Relaxed structures from a DFT study of an adlayer of CH2CHCH2 on Mo(110)

They can include metastable forms and reference structures, such as a clean host or a free molecule. Learned potentials proposed many of the starting structures, and made any amorphous part.

A slab (C21H35Mo64), relaxed in rev-vdW-DF2 with the first 32 atoms held:
120
Lattice="10.9074 0 0 -3.6358 10.2836 0 0 0 25" pbc="T T F"
Mo 0 0 6
Mo 2.727 0 6
Mo 5.454 0 6
Mo 8.181 0 6
Mo -0.909 2.571 6
Mo 1.818 2.571 6
Mo 4.545 2.571 6
Mo 7.272 2.571 6
Mo -1.818 5.142 6
Mo 0.909 5.142 6
Mo 3.636 5.142 6
Mo 6.363 5.142 6
Mo -2.727 7.713 6
Mo 0 7.713 6
Mo 2.727 7.713 6
Mo 5.454 7.713 6
Mo 0.909 1.285 8.226
Mo 3.636 1.285 8.226
Mo 6.363 1.285 8.226
Mo 9.089 1.285 8.226
Mo 0 3.856 8.226
Mo 2.727 3.856 8.226
Mo 5.454 3.856 8.226
Mo 8.181 3.856 8.226
Mo -0.909 6.427 8.226
Mo 1.818 6.427 8.226
Mo 4.545 6.427 8.226
Mo 7.272 6.427 8.226
Mo -1.818 8.998 8.226
Mo 0.909 8.998 8.226
Mo 3.636 8.998 8.226
Mo 6.363 8.998 8.226
Mo 1.82 2.544 10.441
Mo 0.918 5.125 10.43
Mo 3.615 5.144 10.428
Mo 2.75 7.719 10.444
Mo 8.164 7.713 10.434
Mo 2.723 0.01 10.453
Mo 5.478 0.012 10.464
Mo 4.54 2.569 10.537
Mo 7.278 2.561 10.466
Mo 9.972 2.585 10.468
Mo 6.349 5.106 10.463
Mo 9.072 5.157 10.455
Mo -0.01 7.721 10.466
Mo 5.463 7.68 10.47
Mo 4.554 10.279 10.47
Mo 7.266 10.271 10.473
Mo 1.015 1.314 12.547
Mo -0.033 3.842 12.532
Mo 0.88 8.97 12.533
Mo -0.966 6.491 12.56
Mo 4.603 6.452 12.617
Mo 3.641 8.916 12.637
Mo 6.434 9.088 12.572
Mo 6.385 1.187 12.681
Mo 3.762 1.25 12.704
Mo 2.742 3.881 12.717
Mo 5.449 3.863 12.685
Mo 8.13 3.908 12.723
Mo 1.772 6.38 12.698
Mo 7.274 6.509 12.729
Mo 9.065 1.24 12.767
Mo -1.717 8.997 12.81
C 2.288 2.2 14.308
C 9.476 3.131 14.391
C 0.239 5.974 14.449
C 1.65 7.992 14.46
H 3.132 1.526 14.622
H -0.657 6.667 14.594
C 4.507 7.473 14.591
H 0.654 8.519 14.553
C 9.752 0.155 14.729
H 1.346 1.729 14.687
H 9.254 2.102 14.715
H -0.37 3.332 14.662
C 3.835 4.082 14.734
C 5.71 6.658 14.726
H 6.49 9.394 14.708
H 6.351 0.596 14.81
C 5.265 0.901 14.849
C 2.498 3.547 14.839
C 1.475 6.608 14.849
C 7.067 7.13 14.828
H 4.6 8.557 14.778
C 7.133 3.689 14.872
C 8.503 4.076 14.893
H 1.094 10.233 14.876
H -0.245 0.735 14.974
H 4.644 3.386 14.995
H 0.059 5.044 14.991
H 2.415 8.536 15.023
H 6.931 2.639 15.056
C -1.444 9.255 15.101
H -2.499 9.585 15.108
H 3.933 5.045 15.232
H 5.52 5.712 15.221
H 7.754 6.383 15.239
H 3.706 7.077 15.216
H 7.26 8.084 15.307
H -0.843 10.153 15.278
H 6.45 4.348 15.401
H 8.847 5.001 15.352
H 1.747 4.016 15.478
H 2.094 6.158 15.63
C 8.844 0.267 15.916
H 8.353 1.238 16.044
C 4.947 1.534 16.156
C -1.196 8.325 16.218
H -1.865 7.466 16.328
H 3.874 1.601 16.378
H 5.443 8.654 16.878
C 4.979 9.643 16.877
H 6.839 1.894 17.112
C -0.217 8.451 17.133
H 0.486 9.288 17.122
C 5.752 1.927 17.159
H 4.307 9.872 17.706
H -0.091 7.713 17.927
H 5.319 2.299 18.09

A slab (C21H35Mo64), relaxed in rev-vdW-DF2 with the first 32 atoms held:
120
Lattice="10.9074 0 0 -3.6358 10.2836 0 0 0 25" pbc="T T F"
Mo 0 0 6
Mo 2.727 0 6
Mo 5.454 0 6
Mo 8.181 0 6
Mo -0.909 2.571 6
Mo 1.818 2.571 6
Mo 4.545 2.571 6
Mo 7.272 2.571 6
Mo -1.818 5.142 6
Mo 0.909 5.142 6
Mo 3.636 5.142 6
Mo 6.363 5.142 6
Mo -2.727 7.713 6
Mo 0 7.713 6
Mo 2.727 7.713 6
Mo 5.454 7.713 6
Mo 0.909 1.285 8.226
Mo 3.636 1.285 8.226
Mo 6.363 1.285 8.226
Mo 9.089 1.285 8.226
Mo 0 3.856 8.226
Mo 2.727 3.856 8.226
Mo 5.454 3.856 8.226
Mo 8.181 3.856 8.226
Mo -0.909 6.427 8.226
Mo 1.818 6.427 8.226
Mo 4.545 6.427 8.226
Mo 7.272 6.427 8.226
Mo -1.818 8.998 8.226
Mo 0.909 8.998 8.226
Mo 3.636 8.998 8.226
Mo 6.363 8.998 8.226
Mo 1.822 2.545 10.442
Mo 0.92 5.125 10.428
Mo 3.618 5.146 10.434
Mo 2.753 7.72 10.444
Mo 8.167 7.713 10.431
Mo 2.724 0.009 10.454
Mo 5.476 0.013 10.465
Mo 4.54 2.571 10.538
Mo 7.278 2.562 10.465
Mo 9.972 2.585 10.469
Mo 6.35 5.108 10.473
Mo 9.072 5.158 10.46
Mo -0.007 7.721 10.468
Mo 5.465 7.673 10.469
Mo 4.556 10.279 10.463
Mo 7.27 10.274 10.459
Mo 1.015 1.307 12.541
Mo -0.026 3.844 12.533
Mo 0.888 8.967 12.533
Mo 6.439 9.085 12.546
Mo -0.962 6.488 12.563
Mo 4.617 6.47 12.641
Mo 3.641 8.911 12.633
Mo 6.394 1.186 12.667
Mo 3.767 1.25 12.712
Mo 2.747 3.879 12.72
Mo 5.455 3.865 12.684
Mo 8.137 3.899 12.731
Mo 1.783 6.379 12.693
Mo 9.081 1.25 12.763
Mo 7.279 6.509 12.759
Mo -1.708 8.987 12.808
C 2.282 2.197 14.309
C 9.493 3.095 14.391
C 0.255 5.964 14.444
C 1.677 7.977 14.451
C 9.848 0.117 14.647
H 3.123 1.518 14.62
H -0.64 6.656 14.592
H 0.69 8.513 14.563
H 6.462 9.306 14.55
H 6.308 0.597 14.745
H 1.339 1.735 14.688
H -0.352 3.303 14.657
C 3.835 4.075 14.741
C 4.552 7.427 14.667
C 5.218 0.893 14.808
H 9.263 2.075 14.752
C 2.499 3.541 14.844
C 1.495 6.593 14.842
C 5.744 6.587 14.754
H -0.092 0.561 14.935
C 7.161 3.639 14.882
C 8.525 4.044 14.897
C 7.096 7.063 14.89
H 4.695 8.484 14.916
H 1.067 10.214 14.861
H 4.648 3.38 14.995
H 0.072 5.032 14.983
H 2.458 8.51 15.004
H -2.492 9.446 15.023
H 6.993 2.579 15.051
C -1.412 9.215 15.082
H 3.932 5.036 15.241
H 5.553 5.62 15.199
H 7.771 6.324 15.33
H 3.738 7.018 15.265
H -0.895 10.16 15.278
H 6.468 4.269 15.431
H 8.868 4.965 15.363
H 7.25 8.027 15.367
H 1.748 4.013 15.48
H 2.113 6.14 15.622
H 4.328 10.124 15.821
C 8.993 0.211 15.868
C 4.95 1.517 16.132
C -1.147 8.309 16.211
H -1.771 7.417 16.304
H 3.888 1.628 16.385
C 9.412 0.762 17.02
H 6.895 1.76 16.997
H 10.428 1.15 17.129
C 5.814 1.844 17.108
C -0.199 8.489 17.151
H 0.459 9.362 17.154
H 8.759 0.837 17.89
H -0.056 7.761 17.951
H 5.446 2.216 18.066

A slab (C21H35Mo64), relaxed in rev-vdW-DF2 with the first 32 atoms held:
120
Lattice="10.9074 0 0 -3.6358 10.2836 0 0 0 25" pbc="T T F"
Mo 0 0 6
Mo 2.727 0 6
Mo 5.454 0 6
Mo 8.181 0 6
Mo -0.909 2.571 6
Mo 1.818 2.571 6
Mo 4.545 2.571 6
Mo 7.272 2.571 6
Mo -1.818 5.142 6
Mo 0.909 5.142 6
Mo 3.636 5.142 6
Mo 6.363 5.142 6
Mo -2.727 7.713 6
Mo 0 7.713 6
Mo 2.727 7.713 6
Mo 5.454 7.713 6
Mo 0.909 1.285 8.226
Mo 3.636 1.285 8.226
Mo 6.363 1.285 8.226
Mo 9.089 1.285 8.226
Mo 0 3.856 8.226
Mo 2.727 3.856 8.226
Mo 5.454 3.856 8.226
Mo 8.181 3.856 8.226
Mo -0.909 6.427 8.226
Mo 1.818 6.427 8.226
Mo 4.545 6.427 8.226
Mo 7.272 6.427 8.226
Mo -1.818 8.998 8.226
Mo 0.909 8.998 8.226
Mo 3.636 8.998 8.226
Mo 6.363 8.998 8.226
Mo 1.834 2.556 10.448
Mo 7.262 2.57 10.443
Mo 3.625 5.146 10.435
Mo 9.08 5.138 10.444
Mo 2.751 7.72 10.432
Mo 8.158 7.723 10.433
Mo 0.007 0.007 10.461
Mo 2.722 0.022 10.472
Mo 5.473 0.014 10.456
Mo 4.531 2.57 10.521
Mo 9.982 2.57 10.482
Mo 0.93 5.112 10.464
Mo 6.352 5.117 10.478
Mo 0.005 7.726 10.464
Mo 5.453 7.696 10.451
Mo 4.568 10.282 10.472
Mo -1.003 6.461 12.531
Mo 0.914 1.308 12.625
Mo 0.021 3.928 12.565
Mo 7.297 6.514 12.612
Mo 0.878 8.934 12.564
Mo 3.663 8.979 12.592
Mo 6.473 8.998 12.629
Mo 3.694 1.238 12.687
Mo 6.344 1.208 12.663
Mo 9.061 1.429 12.712
Mo 2.781 3.853 12.741
Mo 5.449 3.881 12.713
Mo 8.139 3.874 12.748
Mo 1.837 6.42 12.716
Mo 4.559 6.455 12.654
Mo -1.685 8.96 12.792
H -3.338 10.162 13.987
H 5.677 10.111 14.143
C 10.26 0.484 14.337
C 0.188 5.71 14.311
C 2.327 2.159 14.389
H -0.767 6.318 14.531
C 6.781 7.618 14.522
C 1.385 7.844 14.537
H 0.354 8.284 14.547
C 4.249 7.654 14.577
H 6.388 0.422 14.669
H 1.361 1.753 14.746
C 9.058 2.973 14.714
C 6.871 4.007 14.727
H 7.645 6.916 14.684
C 5.493 6.965 14.741
H 4.244 8.781 14.657
C 5.331 0.821 14.781
H 3.115 1.46 14.755
C 3.872 4.05 14.78
H 0.062 4.718 14.784
C 1.343 6.432 14.829
H 1.067 10.205 14.771
C 2.523 3.538 14.855
C 8.293 4.182 14.885
H -0.794 3.019 15.01
H 6.514 3.055 15.122
H 4.639 3.328 15.072
H 6.287 4.85 15.074
H 2.083 8.425 15.138
H 8.573 2.092 15.152
H 3.473 7.25 15.222
H 7.007 8.441 15.21
C -1.478 9.121 15.182
H 4.004 5.021 15.256
H 8.721 5.077 15.337
H -2.44 9.618 15.366
H -0.715 9.883 15.396
H 1.778 3.995 15.508
H 5.462 6.167 15.492
H 1.974 6.001 15.612
C 10.336 0.606 15.805
C 5.172 1.404 16.129
H 0.259 1.204 16.207
C -1.367 8.063 16.214
H -2.177 7.325 16.263
H 5.009 9.724 16.405
H 4.137 1.545 16.468
C 9.492 0.063 16.702
H 7.201 1.554 16.787
C 6.142 1.691 17.017
C -0.4 7.957 17.141
H 0.427 8.672 17.195
H 9.632 0.224 17.772
H -0.408 7.154 17.881
H 5.898 2.069 18.011

A slab (C21H35Mo64), relaxed in rev-vdW-DF2 with the first 32 atoms held:
120
Lattice="10.9074 0 0 -3.6358 10.2836 0 0 0 25" pbc="T T F"
Mo 0 0 6
Mo 2.727 0 6
Mo 5.454 0 6
Mo 8.181 0 6
Mo -0.909 2.571 6
Mo 1.818 2.571 6
Mo 4.545 2.571 6
Mo 7.272 2.571 6
Mo -1.818 5.142 6
Mo 0.909 5.142 6
Mo 3.636 5.142 6
Mo 6.363 5.142 6
Mo -2.727 7.713 6
Mo 0 7.713 6
Mo 2.727 7.713 6
Mo 5.454 7.713 6
Mo 0.909 1.285 8.226
Mo 3.636 1.285 8.226
Mo 6.363 1.285 8.226
Mo 9.089 1.285 8.226
Mo 0 3.856 8.226
Mo 2.727 3.856 8.226
Mo 5.454 3.856 8.226
Mo 8.181 3.856 8.226
Mo -0.909 6.427 8.226
Mo 1.818 6.427 8.226
Mo 4.545 6.427 8.226
Mo 7.272 6.427 8.226
Mo -1.818 8.998 8.226
Mo 0.909 8.998 8.226
Mo 3.636 8.998 8.226
Mo 6.363 8.998 8.226
Mo 2.734 0.003 10.446
Mo 1.819 2.544 10.433
Mo 3.61 5.147 10.424
Mo 2.738 7.718 10.435
Mo 8.166 7.723 10.433
Mo 5.475 0.006 10.459
Mo 4.546 2.564 10.507
Mo 7.289 2.552 10.455
Mo 9.984 2.587 10.493
Mo 0.907 5.117 10.463
Mo 6.359 5.113 10.453
Mo 9.079 5.151 10.467
Mo -0.004 7.725 10.476
Mo 5.464 7.689 10.457
Mo 4.554 10.275 10.46
Mo 7.267 10.275 10.486
Mo 1.023 1.306 12.516
Mo -1.003 6.487 12.539
Mo 5.499 3.89 12.646
Mo 4.578 6.454 12.592
Mo 3.649 8.929 12.607
Mo 0.867 8.965 12.56
Mo 6.431 9.068 12.583
Mo 6.402 1.179 12.687
Mo 3.796 1.29 12.699
Mo 2.815 3.838 12.664
Mo 0.091 3.856 12.672
Mo 8.198 3.892 12.682
Mo 1.799 6.413 12.695
Mo 7.252 6.543 12.741
Mo 9.021 1.226 12.803
Mo -1.725 9.035 12.812
C 0.16 5.822 14.37
C 2.884 2.681 14.476
C 1.417 2.796 14.452
C 9.214 2.925 14.493
H -0.772 6.477 14.546
C 1.494 7.895 14.512
H 1.016 1.759 14.63
C 4.376 7.503 14.56
H 0.488 8.405 14.554
H 3.265 1.669 14.73
H 8.673 1.964 14.69
C 3.752 3.815 14.703
C 6.955 3.808 14.682
C 5.534 6.648 14.748
H 4.483 8.595 14.723
H 6.523 9.34 14.691
C 9.728 0.079 14.752
H 6.465 0.509 14.821
C 1.36 6.497 14.841
C 5.389 0.831 14.887
C 8.366 4.023 14.854
H -0.024 4.882 14.904
C 6.922 7.046 14.868
H 1.176 10.187 14.879
H 10.603 0.714 14.963
H 6.636 2.805 14.962
H -0.714 2.909 14.965
H 4.747 3.516 15.029
H 2.238 8.44 15.095
C -1.492 9.295 15.094
H -2.557 9.588 15.071
H 6.362 4.571 15.172
H 5.244 5.72 15.242
H 3.551 7.131 15.161
H 1.027 3.392 15.295
H 3.371 4.67 15.273
H 7.562 6.26 15.29
H -0.917 10.209 15.298
H 8.773 4.868 15.409
H 7.147 7.979 15.379
H 1.967 6.044 15.632
C 8.904 0.129 16
H 8.512 1.121 16.248
C 5.103 1.453 16.199
H -1.92 7.46 16.231
C -1.263 8.332 16.186
H 4.047 1.402 16.496
H 5.399 8.437 16.823
C 5.027 9.458 16.913
H 6.999 2.089 16.991
C 5.922 1.985 17.125
C -0.314 8.43 17.136
H 0.381 9.273 17.178
H 4.437 9.691 17.801
H -0.204 7.663 17.904
H 5.518 2.333 18.077

A slab (C24H40Mo64), relaxed in rev-vdW-DF2 with the first 32 atoms held:
128
Lattice="10.9074 0 0 -3.6358 10.2836 0 0 0 25" pbc="T T F"
Mo 0 0 6
Mo 2.727 0 6
Mo 5.454 0 6
Mo 8.181 0 6
Mo -0.909 2.571 6
Mo 1.818 2.571 6
Mo 4.545 2.571 6
Mo 7.272 2.571 6
Mo -1.818 5.142 6
Mo 0.909 5.142 6
Mo 3.636 5.142 6
Mo 6.363 5.142 6
Mo -2.727 7.713 6
Mo 0 7.713 6
Mo 2.727 7.713 6
Mo 5.454 7.713 6
Mo 0.909 1.285 8.226
Mo 3.636 1.285 8.226
Mo 6.363 1.285 8.226
Mo 9.089 1.285 8.226
Mo 0 3.856 8.226
Mo 2.727 3.856 8.226
Mo 5.454 3.856 8.226
Mo 8.181 3.856 8.226
Mo -0.909 6.427 8.226
Mo 1.818 6.427 8.226
Mo 4.545 6.427 8.226
Mo 7.272 6.427 8.226
Mo -1.818 8.998 8.226
Mo 0.909 8.998 8.226
Mo 3.636 8.998 8.226
Mo 6.363 8.998 8.226
Mo 2.731 0.026 10.372
Mo 4.554 2.593 10.384
Mo 6.372 5.172 10.366
Mo -2.716 7.735 10.396
Mo -0.004 7.681 10.447
Mo 10.884 0.003 10.524
Mo 7.263 2.538 10.456
Mo 9.995 2.53 10.473
Mo 1.79 2.573 10.53
Mo 0.902 5.105 10.48
Mo 3.614 5.143 10.517
Mo 9.092 5.115 10.454
Mo 2.721 7.679 10.468
Mo 5.431 7.717 10.522
Mo 1.818 10.263 10.459
Mo 4.532 10.252 10.484
Mo 8.224 3.892 12.527
Mo -0.898 6.474 12.535
Mo 0.928 9.021 12.518
Mo 3.549 1.198 12.588
Mo 6.355 1.368 12.567
Mo 5.501 3.891 12.588
Mo 7.203 6.365 12.598
Mo -1.809 9.007 12.592
Mo 0.97 1.364 12.726
Mo 2.828 3.931 12.675
Mo 4.6 6.527 12.697
Mo 6.454 9.078 12.694
Mo 8.999 1.165 12.807
Mo -0.113 3.736 12.834
Mo 1.738 6.301 12.796
Mo 3.526 8.902 12.801
H 4.76 1.652 14.323
H 3.411 2.766 14.306
H 6.491 4.491 14.303
H 8.278 6.843 14.315
C 4.563 2.777 14.358
H 4.962 5.401 14.447
H 6.928 7.977 14.385
C 8.071 7.968 14.385
H 1.411 0.355 14.477
C 2.549 0.351 14.492
C 6.077 5.548 14.463
H -0.872 9.526 14.46
C 7.502 1.48 14.594
C 0.225 6.627 14.581
C 2.015 9.214 14.613
C 9.274 4.047 14.659
C 2.324 5.105 14.748
C 4.112 7.719 14.724
H 6.715 0.772 14.84
C 0.475 2.555 14.779
H -0.573 5.912 14.773
H 1.232 8.493 14.839
C 5.958 10.246 14.76
H 7.188 2.469 14.942
C 8.85 1.184 14.99
H 8.5 3.365 15.004
C -0.251 3.79 15.003
H 8.979 5.053 14.977
C 1.565 6.319 14.992
H 3.659 6.79 15.041
H -0.101 7.604 14.952
C 3.372 8.928 14.991
H 1.685 10.186 14.996
H 1.911 4.163 15.093
H 5.537 9.316 15.128
H 10.594 0.061 15.188
H 0.057 1.644 15.193
H 1.492 2.65 15.162
H 3.315 5.209 15.198
H 5.111 7.773 15.164
H 9.319 1.919 15.636
H 0.236 4.529 15.633
H 2.035 7.058 15.636
H 3.857 9.654 15.637
C 4.855 3.197 15.755
C -2.498 8.317 15.794
C 2.918 0.767 15.873
C 6.477 5.823 15.865
H 4.458 4.174 16.028
H 7.531 5.636 16.07
H -2.801 9.318 16.11
H 2.68 1.796 16.155
H 5.934 1.566 16.647
H -1.546 6.555 16.581
C 5.52 2.569 16.736
C -1.894 7.577 16.736
H 0.16 9.27 16.669
C 3.518 0.028 16.818
C 5.742 6.217 16.919
H 4.667 6.402 16.88
H 5.655 3.074 17.695
H -1.723 7.999 17.727
H 3.76 0.471 17.785
H 6.227 6.372 17.884

A slab (C24H40Mo64), relaxed in rev-vdW-DF2 with the first 32 atoms held:
128
Lattice="10.9074 0 0 -3.6358 10.2836 0 0 0 25" pbc="T T F"
Mo 0 0 6
Mo 2.727 0 6
Mo 5.454 0 6
Mo 8.181 0 6
Mo -0.909 2.571 6
Mo 1.818 2.571 6
Mo 4.545 2.571 6
Mo 7.272 2.571 6
Mo -1.818 5.142 6
Mo 0.909 5.142 6
Mo 3.636 5.142 6
Mo 6.363 5.142 6
Mo -2.727 7.713 6
Mo 0 7.713 6
Mo 2.727 7.713 6
Mo 5.454 7.713 6
Mo 0.909 1.285 8.226
Mo 3.636 1.285 8.226
Mo 6.363 1.285 8.226
Mo 9.089 1.285 8.226
Mo 0 3.856 8.226
Mo 2.727 3.856 8.226
Mo 5.454 3.856 8.226
Mo 8.181 3.856 8.226
Mo -0.909 6.427 8.226
Mo 1.818 6.427 8.226
Mo 4.545 6.427 8.226
Mo 7.272 6.427 8.226
Mo -1.818 8.998 8.226
Mo 0.909 8.998 8.226
Mo 3.636 8.998 8.226
Mo 6.363 8.998 8.226
Mo 5.441 0.001 10.417
Mo 4.528 2.593 10.447
Mo 9.998 2.564 10.45
Mo 6.366 5.175 10.436
Mo -2.72 7.74 10.435
Mo -0.021 7.709 10.431
Mo 2.742 -0.001 10.464
Mo 8.18 0.005 10.453
Mo 1.789 2.588 10.507
Mo 7.26 2.586 10.466
Mo 0.933 5.111 10.473
Mo 3.662 5.123 10.473
Mo 9.095 5.117 10.458
Mo 2.721 7.688 10.465
Mo 5.47 7.72 10.463
Mo -3.619 10.281 10.521
Mo 6.318 1.296 12.522
Mo 8.246 3.842 12.539
Mo -0.858 6.414 12.498
Mo 3.601 1.229 12.554
Mo 7.233 6.339 12.625
Mo 1.911 6.476 12.604
Mo 3.678 9.014 12.559
Mo 6.384 8.989 12.639
Mo 0.894 1.307 12.653
Mo 2.717 3.856 12.716
Mo 5.359 3.918 12.713
Mo 0.971 8.983 12.715
Mo 9.058 1.238 12.781
Mo 4.489 6.458 12.766
Mo -1.831 8.953 12.835
Mo 0.051 3.895 12.872
H 6.553 7.793 14.302
H 4.651 1.846 14.395
H 3.186 2.821 14.438
H 7.846 3.941 14.388
C 7.136 4.839 14.394
C -0.521 7.733 14.417
C 4.959 9.736 14.396
C 2.06 0.549 14.463
H 6.493 0.935 14.532
C 7.428 1.584 14.55
C 4.307 2.912 14.525
H -0.901 6.671 14.487
H 8.156 7.185 14.522
C 0.955 7.79 14.548
H 3.928 9.255 14.495
H 6.128 4.352 14.582
C 7.614 8.148 14.55
H -1.586 9.718 14.639
H 3.114 0.774 14.73
C 1.495 4.262 14.788
C 8.567 0.81 14.918
H 1.51 6.899 14.898
C 1.424 9.097 14.943
H 2.141 5.113 15.021
C 4.228 6.507 15.019
H 5.337 6.575 14.959
H 5.586 9.104 15.021
H 7.239 2.478 15.142
C 0.104 4.548 15.111
H 3.975 5.449 15.111
H -0.471 2.501 15.192
C -0.822 3.52 15.183
H 1.815 3.371 15.34
H -0.994 8.188 15.299
H 0.133 0.826 15.405
H 2.418 9.163 15.379
H -0.159 5.537 15.477
H 0.705 9.725 15.486
C 1.191 1.035 15.557
H 9.115 3.687 15.642
C 7.529 5.377 15.732
H 9.185 1.089 15.777
H 8.576 5.691 15.784
C 4.538 3.192 15.967
C 7.589 8.625 15.954
C 3.792 7.223 16.219
H 6.857 9.399 16.193
H 4.117 4.124 16.358
H 4.219 8.218 16.395
H 5.562 1.408 16.552
C 1.573 1.636 16.697
C 5.16 2.382 16.839
H 2.622 1.811 16.938
H 5.761 5.199 16.921
C 6.809 5.477 16.857
H -1.801 7.46 16.95
C -2.549 8.252 16.992
H 2.504 5.757 17.104
C 2.955 6.751 17.166
H 0.829 1.959 17.429
H 7.26 5.892 17.758
H 5.283 2.675 17.882
H 2.686 7.358 18.032
H -2.66 8.755 17.954

A slab (C24H40Mo64), relaxed in rev-vdW-DF2 with the first 32 atoms held:
128
Lattice="10.9074 0 0 -3.6358 10.2836 0 0 0 25" pbc="T T F"
Mo 0 0 6
Mo 2.727 0 6
Mo 5.454 0 6
Mo 8.181 0 6
Mo -0.909 2.571 6
Mo 1.818 2.571 6
Mo 4.545 2.571 6
Mo 7.272 2.571 6
Mo -1.818 5.142 6
Mo 0.909 5.142 6
Mo 3.636 5.142 6
Mo 6.363 5.142 6
Mo -2.727 7.713 6
Mo 0 7.713 6
Mo 2.727 7.713 6
Mo 5.454 7.713 6
Mo 0.909 1.285 8.226
Mo 3.636 1.285 8.226
Mo 6.363 1.285 8.226
Mo 9.089 1.285 8.226
Mo 0 3.856 8.226
Mo 2.727 3.856 8.226
Mo 5.454 3.856 8.226
Mo 8.181 3.856 8.226
Mo -0.909 6.427 8.226
Mo 1.818 6.427 8.226
Mo 4.545 6.427 8.226
Mo 7.272 6.427 8.226
Mo -1.818 8.998 8.226
Mo 0.909 8.998 8.226
Mo 3.636 8.998 8.226
Mo 6.363 8.998 8.226
Mo 2.746 0.019 10.393
Mo 1.79 2.559 10.45
Mo 4.565 2.586 10.375
Mo 6.378 5.157 10.394
Mo -2.702 7.73 10.371
Mo 5.432 7.697 10.447
Mo 7.284 2.548 10.53
Mo 9.968 2.555 10.479
Mo -1.809 5.123 10.527
Mo 0.874 5.128 10.47
Mo 3.613 5.137 10.453
Mo 0.011 7.692 10.53
Mo 2.702 7.693 10.478
Mo 1.828 10.265 10.521
Mo 4.514 10.27 10.467
Mo 7.251 10.278 10.452
Mo 0.952 1.328 12.541
Mo 2.741 3.901 12.518
Mo 4.602 6.452 12.538
Mo 6.384 9.051 12.521
Mo 3.648 1.307 12.592
Mo 5.414 3.759 12.587
Mo 7.292 6.471 12.597
Mo -1.855 8.93 12.602
Mo 6.432 1.38 12.717
Mo 8.221 3.983 12.694
Mo -0.836 6.526 12.713
Mo 0.963 9.115 12.684
Mo 9.033 1.158 12.818
Mo -0.088 3.744 12.815
Mo 1.757 6.299 12.818
Mo 3.566 8.895 12.781
H -1.691 10.178 14.236
H 3.892 2.497 14.307
H 5.475 5.007 14.292
H 7.489 7.617 14.325
H 6.984 4.099 14.375
C 6.604 5.178 14.376
C -0.542 10.252 14.39
H 5.247 1.363 14.548
C 5.019 2.455 14.497
H -2.01 6.546 14.499
C -2.281 7.637 14.477
H -0.247 9.168 14.462
C 0.719 2.428 14.609
C 2.556 4.98 14.642
C 4.38 7.592 14.557
C 6.201 10.124 14.636
C 7.726 1.324 14.745
H 3.967 6.601 14.747
C 2.255 9.057 14.729
C 9.496 3.906 14.766
C 0.454 6.474 14.761
H 0.362 1.449 14.924
H 1.768 2.507 14.908
H 5.411 7.61 14.922
C 9.121 1.043 14.993
C -0.008 3.613 14.992
H 2.164 4.021 14.971
H 3.598 5.032 14.973
C 1.853 6.191 14.997
H 1.515 8.322 15.017
C 3.643 8.746 14.98
H 5.823 9.156 14.959
H 7.246 10.184 14.956
H 7.004 0.595 15.086
H 8.755 3.208 15.142
H -0.264 5.742 15.104
H 7.445 2.292 15.167
H -1.646 4.887 15.188
H 0.171 7.438 15.195
H 1.98 10.005 15.202
H 9.648 1.747 15.629
H 0.531 4.308 15.629
H 2.39 6.894 15.629
H 4.181 9.433 15.627
C 3.216 0.511 15.773
C 6.843 5.624 15.774
H 2.81 1.512 15.936
C 5.164 3.006 15.865
C -2.157 8.137 15.871
H 4.685 3.971 16.027
H -2.564 9.136 16.05
H 7.886 5.569 16.086
H 4.915 6.129 16.594
C 5.996 6.056 16.72
H 0.553 9.201 16.826
C 0.13 10.205 16.845
H 6.26 1.496 16.927
C 5.777 2.473 16.935
H -1.211 6.509 16.906
C -1.642 7.512 16.941
H 6.391 6.356 17.692
H 3.81 0.456 17.795
H 5.806 3.029 17.874
H -1.625 8.013 17.91
